Relaxed structures from a DFT study of an O vacancy near the interface of Al2O3 on 4H-SiC(0001)

They can include metastable forms and reference structures, such as a clean host or a free molecule. Learned potentials proposed many of the starting structures, and made any amorphous part.

A periodic cell (Al50C75H4O80Si75, charge +2), relaxed in r2SCAN:
284
Lattice="11.0974 0 0 -0.4268 11.0892 0 0.2194 0.2714 24.2736" pbc="T T T"
C 8.173 0.82 0.151
C 10.298 3.079 0.237
C 7.284 3.763 0.22
C 4.26 4.445 0.172
C 6.432 6.695 0.224
C 3.515 7.54 0.249
C 0.425 8.214 0.184
C 0.051 0.083 0.3
C 5.167 1.532 0.335
C 8.656 8.905 0.265
C 5.591 9.696 0.306
C 2.592 10.47 0.277
C 2.195 2.33 0.379
C 1.269 5.241 0.36
C 9.44 5.989 0.422
Si 8.589 2.539 0.826
Si 4.718 6.181 0.817
Si 1.718 7.031 0.8
Si 6.888 8.426 0.831
Si 6.492 0.327 0.887
Si 0.443 1.837 0.891
Si 5.583 3.284 0.87
Si 7.719 5.46 0.909
Si 0.87 9.898 0.885
Si 8.995 10.684 0.868
Si 3.478 1.074 0.991
Si 2.613 4.053 0.999
Si 9.908 7.704 0.996
Si 3.913 9.229 0.96
Si 10.689 4.751 1.061
C 8.586 2.537 2.741
C 4.734 6.226 2.726
C 1.767 6.98 2.729
C 6.897 8.444 2.731
C 6.467 0.322 2.771
C 3.465 1.062 2.83
C 0.479 1.806 2.778
C 5.591 3.28 2.764
C 2.605 4.03 2.841
C 7.718 5.488 2.785
C 9.88 7.714 2.841
C 3.885 9.213 2.807
C 0.913 9.928 2.772
C 9.014 10.67 2.758
C 10.71 4.75 2.882
Si 1.748 0.562 3.427
Si 9.859 1.31 3.406
Si 6.884 2.05 3.403
Si 3.9 2.796 3.446
Si 8.99 4.249 3.444
Si 6.011 5.002 3.412
Si 3.038 5.763 3.42
Si 8.159 7.214 3.423
Si 5.179 7.952 3.387
Si 2.181 8.696 3.422
Si 10.297 9.447 3.427
Si 7.312 10.172 3.404
Si 4.336 10.924 3.442
Si 0.9 3.515 3.466
Si 0.067 6.489 3.451
C 1.755 0.561 5.31
C 9.863 1.308 5.3
C 6.878 2.043 5.296
C 3.896 2.785 5.323
C 0.906 3.515 5.336
C 9.002 4.257 5.323
C 6.018 5.004 5.3
C 3.039 5.749 5.309
C 0.062 6.481 5.327
C 8.157 7.218 5.307
C 5.175 7.955 5.285
C 2.184 8.691 5.309
C 10.296 9.447 5.308
C 7.307 10.168 5.294
C 4.322 10.915 5.317
Si 6.457 0.313 5.934
Si 3.463 1.056 5.941
Si 0.475 1.79 5.946
Si 8.578 2.533 5.943
Si 5.606 3.279 5.939
Si 2.615 4.019 5.947
Si 7.726 5.495 5.941
Si 4.747 6.236 5.939
Si 9.868 7.717 5.936
Si 6.877 8.447 5.937
Si 3.895 9.185 5.938
Si 0.906 9.924 5.942
Si 9.011 10.671 5.933
Si 10.718 4.752 5.95
Si 1.763 6.971 5.956
C 6.448 0.306 7.814
C 3.465 1.054 7.818
C 0.481 1.786 7.825
C 8.575 2.53 7.826
C 5.61 3.28 7.819
C 2.616 4.013 7.828
C 10.718 4.747 7.829
C 7.736 5.498 7.817
C 4.749 6.234 7.824
C 1.761 6.961 7.835
C 9.867 7.716 7.811
C 6.872 8.446 7.821
C 3.891 9.185 7.829
C 0.911 9.915 7.823
C 9.009 10.669 7.814
Si 5.177 1.55 8.438
Si 10.287 3.013 8.447
Si 10.725 11.143 8.445
Si 8.143 0.799 8.451
Si 2.192 2.286 8.455
Si 7.314 3.788 8.466
Si 4.327 4.507 8.452
Si 1.33 5.234 8.465
Si 9.441 5.996 8.455
Si 6.46 6.718 8.472
Si 3.467 7.46 8.467
Si 0.476 8.188 8.46
Si 8.579 8.941 8.451
Si 5.598 9.673 8.476
Si 2.611 10.423 8.463
C 8.122 0.791 10.348
C 5.177 1.56 10.309
C 10.274 2.997 10.328
C 4.328 4.498 10.345
C 9.458 6.008 10.327
C 8.574 8.945 10.329
C 10.728 11.127 10.328
C 2.198 2.288 10.363
C 7.324 3.805 10.379
C 1.329 5.213 10.368
C 6.466 6.711 10.361
C 3.457 7.452 10.365
C 0.484 8.174 10.356
C 5.586 9.665 10.386
C 2.61 10.432 10.369
Si 0.476 1.771 10.914
Si 8.557 2.513 10.902
Si 5.623 3.277 10.926
Si 2.623 4.01 10.947
Si 8.999 10.663 10.916
Si 6.408 0.307 10.99
Si 3.487 1.074 10.964
Si 10.694 4.736 10.955
Si 7.788 5.546 11.046
Si 4.762 6.227 10.963
Si 1.751 6.926 10.966
Si 9.859 7.729 10.967
Si 6.875 8.43 11.015
Si 3.876 9.172 10.969
Si 0.906 9.895 10.96
H 0.508 1.72 12.39
O 10.592 4.675 12.541
H 4.721 6.197 12.456
O 6.187 0.372 12.63
O 3.629 1.161 12.649
O 8.437 2.458 12.569
O 5.613 3.203 12.599
O 2.769 4.017 12.631
O 1.832 6.871 12.634
O 9.751 7.899 12.623
O 6.915 8.292 12.616
O 3.743 9.264 12.629
O 0.886 9.702 12.613
O 9.083 10.738 12.554
O 8.013 5.693 12.685
Al 4.025 2.915 13.547
Al 4.248 10.845 13.473
Al 9.335 4.111 13.639
Al 8.122 7.427 13.56
Al 6.901 2.35 13.74
Al 2.017 8.489 13.657
Al 10.169 9.444 13.677
Al 9.569 1.053 13.756
Al 2.547 5.43 13.903
O 10.319 2.632 14.142
O 10.476 11.123 14.436
O 7.967 1.029 14.611
O 5.137 1.961 14.641
O 7.724 3.76 14.599
O 8.714 8.91 14.622
O 2.711 10.14 14.626
O 3.93 4.403 14.717
O 2.87 7.088 14.725
O 0.478 8.746 14.77
O 2.032 1.67 14.917
Al 1.092 11.05 14.864
Al 0.705 2.799 15.044
O 1.266 4.554 14.965
O 9.737 5.241 15.047
O 5.139 10.485 15.155
O 7.617 6.832 15.258
Al 7.927 5.135 15.709
Al 6.695 11.177 15.774
Al 0.118 5.504 15.933
Al 3.811 9.61 16.056
Al 4.738 1.349 16.23
Al 8.167 8.387 16.21
Al 4.449 4.369 16.384
Al 2.831 7.151 16.469
O 10.95 2.371 16.629
O 0.974 6.873 16.647
Al 0.379 8.614 16.572
O 0.587 10.638 16.631
O 6.219 4.381 16.758
O 4.525 7.989 16.787
O 6.391 1.36 16.904
O 2.313 8.866 16.9
O 7.385 10.009 16.896
O 4.046 2.758 17.125
O 3.481 11.102 17.067
O 9.723 8.459 17.163
O 8.842 5.029 17.323
O 3.255 5.513 17.261
Al 0.225 0.919 17.542
O 0.285 4.698 17.608
Al 6.837 2.937 17.663
Al 10.001 3.536 17.716
O 7.301 7.456 17.736
Al 1.926 10.442 17.866
O 8.507 2.588 18.081
Al 5.632 7.778 18.132
Al 1.843 5.064 18.289
Al 8.621 6.444 18.347
O 1.831 1.082 18.381
Al 3.275 2.085 18.556
O 9.663 11.198 18.555
O 0.591 9.055 18.692
Al 7.14 10.306 18.669
O 5.564 9.455 18.856
Al 9.895 9.061 18.962
O 10.613 2.599 19.215
O 2.351 3.531 19.18
O 6.148 3.432 19.347
Al 9.144 1.448 19.39
O 5.241 6.331 19.365
O 9.763 7.235 19.436
O 2.709 10.047 19.409
O 4.605 1.182 19.475
O 7.353 0.791 19.572
Al 4.358 10.484 19.619
O 1.921 6.311 19.667
O 8.215 9.351 19.656
O 8.062 5.52 19.77
Al 6.421 5.079 19.925
Al 1.829 8.536 19.86
Al 0.984 2.81 20.104
Al 3.699 6.402 20.262
Al 5.939 2.021 20.435
O 3.507 8.067 20.532
Al 9.299 6.315 20.928
O 1.517 1.353 21.043
O 10.266 9.672 21.034
O 9.629 1.165 21.206
O 0.554 4.138 21.182
Al 8.496 9.224 21.441
O 4.618 10.254 21.386
Al 11.159 0.277 21.498
O 3.257 5.293 21.549
Al 1.354 5.728 21.476
O 4.443 2.511 21.616
O 7.967 7.45 21.629
O 1.496 8.906 21.594
O 10.933 6.837 21.695
O 7.211 2.335 21.793
O 6.36 5.109 21.774
O 9.155 4.744 22.041
Al 3.183 9.218 22.009
O 7.28 10.426 22.027
Al 2.991 1.406 22.126
Al 8.311 1.007 22.422
Al 7.605 3.933 22.538
Al -0.016 8.543 22.518
Al 3.934 4.014 22.63
Al 6.816 6.631 22.637
Al 5.732 9.993 22.695
Al 10.744 4.183 22.753
O 2.852 10.902 23
O 0.4 0.288 23.147
O 4.024 8.119 23.094
O 9.308 9.049 23.116
O 2.6 2.787 23.171
O 1.147 5.247 23.218
H 5.386 1.795 23.514
H 9.729 6.311 23.609

A periodic cell (Al50C75H4O80Si75, charge -2), relaxed in r2SCAN:
284
Lattice="11.0974 0 0 -0.4268 11.0892 0 0.2194 0.2714 24.2736" pbc="T T T"
C 8.183 0.84 0.165
C 10.303 3.095 0.232
C 7.285 3.763 0.208
C 4.279 4.449 0.167
C 6.434 6.704 0.204
C 0.419 8.214 0.189
C 5.57 9.726 0.248
C 0.043 0.097 0.297
C 5.165 1.55 0.334
C 2.211 2.341 0.343
C 3.44 7.527 0.305
C 8.651 8.929 0.269
C 2.577 10.478 0.281
C 1.27 5.243 0.356
C 9.433 5.995 0.415
Si 6.477 0.317 0.837
Si 8.585 2.559 0.802
Si 7.679 5.493 0.839
Si 4.74 6.194 0.756
Si 1.694 7.029 0.841
Si 6.851 8.429 0.752
Si 0.453 1.857 0.86
Si 5.588 3.303 0.85
Si 2.637 4.063 0.943
Si 3.923 9.238 0.908
Si 0.862 9.9 0.867
Si 8.985 10.699 0.864
Si 3.477 1.086 0.972
Si 10.685 4.761 1.04
Si 9.892 7.714 0.973
C 8.584 2.552 2.742
C 4.722 6.24 2.718
C 6.889 8.467 2.719
C 6.463 0.336 2.759
C 3.461 1.071 2.826
C 0.479 1.819 2.769
C 5.59 3.29 2.765
C 2.603 4.04 2.821
C 7.711 5.497 2.766
C 1.737 6.982 2.766
C 9.867 7.722 2.838
C 3.877 9.222 2.791
C 0.9 9.937 2.772
C 9.01 10.685 2.767
C 10.701 4.761 2.878
Si 1.743 0.572 3.404
Si 9.855 1.325 3.387
Si 6.88 2.057 3.38
Si 3.895 2.809 3.421
Si 0.9 3.53 3.44
Si 8.975 4.267 3.42
Si 6.005 5.02 3.381
Si 3.035 5.771 3.398
Si 0.048 6.496 3.448
Si 8.137 7.226 3.389
Si 5.176 7.963 3.353
Si 2.176 8.704 3.402
Si 10.286 9.455 3.41
Si 7.3 10.18 3.379
Si 4.335 10.929 3.413
C 1.747 0.569 5.303
C 9.858 1.319 5.297
C 6.872 2.052 5.292
C 3.888 2.794 5.316
C 0.9 3.525 5.328
C 8.994 4.267 5.318
C 6.011 5.014 5.292
C 3.031 5.755 5.306
C 0.047 6.487 5.333
C 8.146 7.226 5.298
C 5.166 7.964 5.276
C 2.177 8.7 5.306
C 10.287 9.453 5.306
C 7.3 10.18 5.289
C 4.316 10.923 5.307
Si 6.45 0.323 5.915
Si 3.458 1.064 5.92
Si 0.47 1.799 5.929
Si 8.57 2.543 5.926
Si 5.6 3.29 5.919
Si 2.608 4.028 5.932
Si 10.709 4.758 5.937
Si 7.716 5.504 5.923
Si 4.739 6.245 5.919
Si 1.754 6.977 5.939
Si 9.854 7.723 5.922
Si 6.868 8.457 5.915
Si 3.889 9.193 5.918
Si 0.898 9.931 5.926
Si 9.002 10.68 5.916
C 6.44 0.314 7.804
C 3.457 1.06 7.809
C 0.474 1.792 7.82
C 8.566 2.537 7.821
C 5.602 3.287 7.813
C 2.609 4.019 7.825
C 10.711 4.752 7.827
C 7.726 5.503 7.812
C 4.74 6.24 7.818
C 1.753 6.965 7.83
C 9.857 7.721 7.806
C 6.865 8.453 7.811
C 3.884 9.191 7.82
C 0.902 9.92 7.815
C 9.002 10.675 7.807
Si 8.137 0.805 8.44
Si 5.17 1.557 8.426
Si 2.186 2.292 8.445
Si 10.279 3.018 8.439
Si 4.32 4.513 8.446
Si 9.432 6.001 8.447
Si 0.466 8.192 8.449
Si 8.571 8.947 8.441
Si 2.604 10.427 8.45
Si 10.718 11.147 8.437
Si 7.303 3.793 8.461
Si 1.322 5.239 8.463
Si 6.45 6.726 8.459
Si 3.459 7.466 8.457
Si 5.592 9.68 8.461
C 8.118 0.793 10.336
C 5.169 1.563 10.298
C 10.267 2.998 10.323
C 4.32 4.502 10.346
C 9.447 6.011 10.321
C 6.456 6.719 10.347
C 0.474 8.173 10.343
C 8.568 8.948 10.322
C 10.724 11.127 10.324
C 2.193 2.292 10.355
C 7.311 3.807 10.383
C 1.319 5.217 10.374
C 3.449 7.459 10.358
C 5.584 9.673 10.371
C 2.603 10.431 10.354
Si 0.472 1.772 10.907
Si 8.55 2.513 10.902
Si 5.608 3.275 10.942
Si 8.995 10.664 10.916
Si 6.404 0.314 10.98
Si 3.48 1.07 10.952
Si 2.616 4.013 10.955
Si 10.677 4.737 10.955
Si 7.773 5.554 11.042
Si 4.754 6.234 10.955
Si 1.744 6.934 10.972
Si 9.851 7.731 10.967
Si 6.869 8.436 11.008
Si 3.877 9.182 10.964
Si 0.902 9.888 10.958
H 0.51 1.724 12.38
H 4.723 6.206 12.447
O 10.549 4.669 12.539
O 6.196 0.396 12.617
O 3.618 1.145 12.623
O 8.431 2.436 12.56
O 5.583 3.179 12.613
O 2.761 4.011 12.636
O 1.819 6.886 12.632
O 9.745 7.894 12.621
O 6.911 8.303 12.607
O 3.781 9.279 12.61
O 0.888 9.675 12.599
O 9.073 10.73 12.55
O 7.973 5.721 12.669
Al 4.261 10.847 13.504
Al 3.971 2.854 13.582
Al 8.101 7.422 13.575
Al 6.894 2.303 13.731
Al 9.349 4.071 13.684
Al 1.996 8.482 13.694
Al 10.172 9.415 13.716
Al 9.575 1.02 13.772
Al 2.555 5.401 13.95
O 10.335 2.597 14.126
O 10.497 11.105 14.418
O 7.967 0.99 14.601
O 5.093 1.85 14.62
O 7.725 3.731 14.577
O 8.7 8.883 14.634
O 2.717 10.129 14.596
O 3.926 4.35 14.742
O 2.878 7.062 14.724
O 2.055 1.686 14.835
O 0.473 8.752 14.788
Al 1.108 11.053 14.906
O 1.254 4.543 14.95
Al 0.715 2.79 15.053
O 9.751 5.172 15.088
O 5.188 10.377 15.105
O 7.63 6.786 15.243
Al 7.905 5.091 15.747
Al 6.694 11.127 15.776
Al 0.133 5.476 15.993
Al 3.846 9.569 16.055
Al 4.739 1.363 16.273
Al 8.167 8.346 16.258
Al 4.438 4.368 16.435
Al 2.831 7.136 16.491
O 10.996 2.358 16.614
O 0.968 6.878 16.61
Al 0.378 8.611 16.638
O 0.611 10.678 16.642
O 6.239 4.337 16.713
O 6.414 1.354 16.849
O 4.526 7.957 16.803
O 2.314 8.86 16.838
O 7.383 9.976 16.898
O 3.493 11.075 16.989
O 4.039 2.751 17.145
O 3.225 5.495 17.248
O 9.723 8.475 17.162
O 8.838 4.999 17.349
Al 0.27 0.957 17.637
O 0.346 4.686 17.632
Al 6.879 2.898 17.678
Al 10.057 3.531 17.734
O 7.276 7.405 17.714
Al 1.96 10.416 17.866
O 8.565 2.573 18.067
Al 5.594 7.698 18.214
O 1.912 1.06 18.392
Al 1.881 5.134 18.438
Al 8.498 6.342 18.444
Al 3.325 2.094 18.637
O 9.692 11.187 18.561
O 0.599 8.99 18.655
Al 7.148 10.248 18.69
O 5.566 9.417 18.87
Al 9.906 8.951 19.023
O 10.712 2.54 19.153
O 2.378 3.528 19.229
O 6.12 3.341 19.261
O 2.751 9.916 19.335
O 4.652 1.103 19.423
Al 9.172 1.41 19.393
O 5.252 6.328 19.382
O 9.744 7.107 19.406
O 7.405 0.766 19.498
O 8.206 9.261 19.64
O 1.69 6.413 19.681
Al 4.357 10.402 19.697
O 7.95 5.431 19.853
Al 1.859 8.351 19.854
Al 6.283 4.986 19.984
Al 1.012 2.804 20.157
Al 5.962 1.977 20.451
O 3.489 8.062 20.631
O 1.544 1.321 21.041
Al 9.326 6.251 20.975
O 10.211 9.638 21.003
O 9.727 1.238 21.177
O 0.592 4.151 21.185
Al 4.484 6.748 21.153
Al 1.491 5.754 21.435
O 1.438 9.013 21.53
Al 8.408 9.171 21.488
O 4.589 10.316 21.452
Al 10.752 11.312 21.478
O 4.443 2.398 21.561
O 3.326 5.363 21.567
O 5.996 4.502 21.692
O 10.969 6.818 21.715
O 8.198 7.371 21.693
O 7.281 2.297 21.76
O 7.388 10.605 21.937
O 9.155 4.674 22.031
Al 3.127 9.28 22.037
Al 3.012 1.413 22.136
Al 8.403 1.071 22.416
Al 7.522 3.959 22.497
Al 4.257 4.087 22.477
Al 6.552 7.333 22.469
Al -0.026 8.512 22.474
Al 5.948 9.753 22.544
Al 10.764 4.221 22.735
O 2.766 10.921 23.031
O 0.34 0.357 23.143
O 3.629 8.025 23.143
O 9.338 9.128 23.137
O 2.664 2.798 23.163
O 1.153 5.268 23.219
H 5.376 1.791 23.513
H 9.707 6.33 23.601

A periodic cell (Al50C75H4O80Si75), relaxed in r2SCAN:
284
Lattice="11.0974 0 0 -0.4268 11.0892 0 0.2194 0.2714 24.2736" pbc="T T T"
C 8.167 0.789 0.124
C 10.309 3.069 0.217
C 7.296 3.734 0.214
C 4.266 4.427 0.172
C 6.457 6.65 0.196
C 0.424 8.197 0.192
C 5.58 9.625 0.206
C 0.044 0.074 0.29
C 5.163 1.506 0.312
C 3.44 7.501 0.266
C 8.659 8.894 0.257
C 2.578 10.461 0.27
C 2.198 2.323 0.37
C 1.275 5.226 0.367
C 9.444 5.968 0.418
Si 6.478 0.264 0.811
Si 8.591 2.514 0.791
Si 5.594 3.261 0.841
Si 4.732 6.174 0.77
Si 1.695 7.008 0.841
Si 6.878 8.38 0.793
Si 8.986 10.667 0.85
Si 0.443 1.828 0.875
Si 7.709 5.446 0.876
Si 3.912 9.198 0.904
Si 0.861 9.883 0.875
Si 3.478 1.06 0.973
Si 2.622 4.043 0.993
Si 10.689 4.731 1.047
Si 9.902 7.685 0.981
C 6.46 0.289 2.727
C 8.589 2.513 2.724
C 5.591 3.259 2.748
C 4.727 6.212 2.707
C 6.897 8.425 2.714
C 3.462 1.046 2.819
C 0.48 1.792 2.772
C 2.606 4.014 2.84
C 7.72 5.464 2.775
C 1.747 6.959 2.757
C 9.874 7.695 2.836
C 3.881 9.194 2.775
C 0.906 9.913 2.769
C 9.012 10.655 2.75
C 10.707 4.731 2.877
Si 1.746 0.547 3.412
Si 9.858 1.292 3.39
Si 6.883 2.021 3.366
Si 3.902 2.779 3.43
Si 8.984 4.228 3.425
Si 6.011 4.986 3.385
Si 3.038 5.748 3.41
Si 8.152 7.191 3.403
Si 5.177 7.935 3.358
Si 2.178 8.68 3.406
Si 10.291 9.429 3.413
Si 7.307 10.15 3.376
Si 4.335 10.902 3.411
Si 0.899 3.501 3.455
Si 0.055 6.469 3.451
C 1.753 0.547 5.302
C 9.863 1.292 5.292
C 6.876 2.022 5.275
C 3.895 2.769 5.314
C 0.905 3.501 5.331
C 8.999 4.238 5.314
C 6.015 4.988 5.286
C 3.038 5.734 5.305
C 0.054 6.464 5.33
C 8.153 7.201 5.297
C 5.171 7.94 5.269
C 2.183 8.678 5.301
C 10.293 9.43 5.301
C 7.304 10.153 5.277
C 4.32 10.898 5.298
Si 6.455 0.296 5.914
Si 3.463 1.04 5.925
Si 0.474 1.775 5.935
Si 8.575 2.515 5.926
Si 5.607 3.263 5.919
Si 2.614 4.004 5.936
Si 10.714 4.734 5.942
Si 7.723 5.478 5.925
Si 4.746 6.222 5.924
Si 1.76 6.956 5.944
Si 9.862 7.702 5.926
Si 6.874 8.432 5.918
Si 3.894 9.17 5.921
Si 0.904 9.909 5.93
Si 9.007 10.656 5.918
C 6.446 0.293 7.8
C 3.464 1.041 7.808
C 0.48 1.773 7.819
C 8.572 2.516 7.816
C 5.61 3.267 7.808
C 2.616 4 7.822
C 10.717 4.733 7.825
C 7.734 5.484 7.808
C 4.748 6.221 7.815
C 1.759 6.948 7.828
C 9.864 7.704 7.805
C 6.871 8.433 7.808
C 3.889 9.172 7.818
C 0.909 9.902 7.815
C 9.006 10.656 7.804
Si 8.141 0.786 8.441
Si 5.177 1.537 8.427
Si 2.192 2.273 8.448
Si 10.284 2.999 8.439
Si 4.327 4.494 8.443
Si 9.439 5.984 8.447
Si 8.577 8.929 8.442
Si 10.723 11.13 8.437
Si 7.312 3.775 8.458
Si 1.33 5.221 8.46
Si 6.459 6.707 8.46
Si 3.465 7.447 8.458
Si 0.474 8.175 8.453
Si 5.596 9.66 8.462
Si 2.611 10.41 8.453
C 8.12 0.78 10.338
C 5.177 1.55 10.3
C 10.272 2.986 10.321
C 4.328 4.487 10.34
C 9.457 6 10.319
C 6.466 6.702 10.348
C 0.483 8.162 10.348
C 8.573 8.936 10.321
C 10.728 11.115 10.321
C 2.199 2.278 10.359
C 7.322 3.795 10.375
C 1.329 5.204 10.366
C 3.456 7.442 10.357
C 5.586 9.654 10.37
C 2.61 10.421 10.359
Si 0.475 1.76 10.907
Si 8.555 2.502 10.902
Si 5.621 3.265 10.929
Si 10.691 4.726 10.947
Si 8.998 10.655 10.914
Si 6.405 0.294 10.983
Si 3.488 1.063 10.961
Si 2.625 4.001 10.952
Si 7.787 5.54 11.04
Si 4.763 6.218 10.953
Si 1.752 6.918 10.971
Si 9.858 7.721 10.966
Si 6.874 8.422 11.005
Si 3.877 9.164 10.964
Si 0.907 9.881 10.955
H 0.505 1.713 12.382
H 4.729 6.189 12.445
O 10.587 4.669 12.531
O 9.078 10.737 12.549
O 6.184 0.351 12.616
O 3.631 1.151 12.64
O 8.436 2.444 12.564
O 5.607 3.192 12.602
O 2.774 4.015 12.634
O 1.834 6.872 12.636
O 9.751 7.898 12.62
O 6.914 8.288 12.604
O 3.754 9.256 12.618
O 0.889 9.685 12.602
O 8.007 5.702 12.673
Al 4.253 10.831 13.485
Al 4.009 2.899 13.568
Al 8.119 7.432 13.565
Al 9.356 4.116 13.662
Al 2.016 8.491 13.678
Al 10.175 9.44 13.695
Al 9.572 1.053 13.755
Al 6.907 2.361 13.753
Al 2.555 5.43 13.931
O 10.329 2.63 14.138
O 10.492 11.13 14.414
O 7.966 1.031 14.606
O 5.135 1.941 14.64
O 7.738 3.772 14.593
O 8.707 8.913 14.622
O 2.722 10.151 14.608
O 3.935 4.396 14.734
O 2.883 7.092 14.73
O 0.48 8.765 14.779
O 2.045 1.698 14.878
Al 1.106 11.069 14.877
O 1.267 4.565 14.961
Al 0.711 2.816 15.055
O 9.764 5.24 15.051
O 5.162 10.453 15.136
O 7.623 6.827 15.244
Al 7.939 5.141 15.728
Al 6.691 11.18 15.778
Al 0.138 5.505 15.979
Al 3.833 9.616 16.071
Al 8.156 8.389 16.227
Al 4.739 1.383 16.256
Al 4.443 4.402 16.421
Al 2.847 7.167 16.489
O 10.97 2.399 16.634
O 0.982 6.898 16.632
Al 0.383 8.626 16.606
O 0.6 10.684 16.623
O 6.234 4.389 16.754
O 4.539 8.002 16.824
O 6.402 1.381 16.893
O 2.322 8.887 16.863
O 7.38 10.021 16.898
O 3.483 11.119 17.036
O 4.054 2.782 17.143
O 9.716 8.473 17.154
O 8.884 5.065 17.317
O 3.255 5.54 17.272
Al 0.245 0.954 17.565
O 0.344 4.715 17.638
Al 6.851 2.949 17.687
Al 10.038 3.576 17.748
O 7.296 7.454 17.722
Al 1.929 10.447 17.871
O 8.532 2.625 18.076
Al 5.628 7.772 18.212
O 1.856 1.107 18.383
Al 1.876 5.18 18.416
Al 8.627 6.462 18.369
O 9.672 11.234 18.549
Al 3.285 2.127 18.593
O 0.594 9.061 18.632
Al 7.133 10.32 18.678
O 5.559 9.482 18.881
Al 9.909 9.059 18.978
O 10.631 2.624 19.229
O 2.375 3.568 19.211
O 6.15 3.447 19.343
Al 9.151 1.468 19.394
O 9.791 7.239 19.434
O 2.698 10.006 19.379
O 7.371 0.817 19.549
O 4.604 1.179 19.484
O 5.358 6.454 19.512
O 8.207 9.331 19.617
O 1.688 6.451 19.687
Al 4.325 10.462 19.671
O 8.114 5.488 19.765
Al 1.819 8.394 19.825
Al 6.453 5.099 19.945
Al 1.005 2.846 20.115
Al 5.927 2.043 20.452
O 3.464 8.129 20.579
Al 9.36 6.295 20.943
O 1.509 1.369 21.04
O 10.23 9.69 20.979
Al 4.439 6.852 21.115
O 9.617 1.172 21.2
O 0.646 4.183 21.185
Al 1.465 5.812 21.427
Al 8.507 9.193 21.413
O 4.561 10.299 21.435
Al 11.146 0.274 21.486
O 1.409 8.982 21.528
O 4.419 2.551 21.599
O 3.367 5.452 21.6
O 10.958 6.834 21.741
O 8.147 7.417 21.663
O 7.2 2.344 21.793
O 6.396 5.103 21.771
O 9.216 4.7 22.023
Al 3.062 9.316 22.015
O 7.277 10.385 21.974
Al 2.981 1.441 22.118
Al 8.262 0.968 22.385
Al 7.626 3.978 22.525
Al 6.671 6.887 22.493
Al -0.02 8.521 22.511
Al 5.778 9.62 22.532
Al 3.937 4.064 22.608
Al 10.81 4.213 22.731
O 2.763 10.945 23.007
O 0.385 0.321 23.138
O 3.671 8.057 23.097
O 9.342 9.105 23.114
O 2.597 2.816 23.169
O 1.199 5.264 23.216
H 5.364 1.77 23.491
H 9.716 6.294 23.605
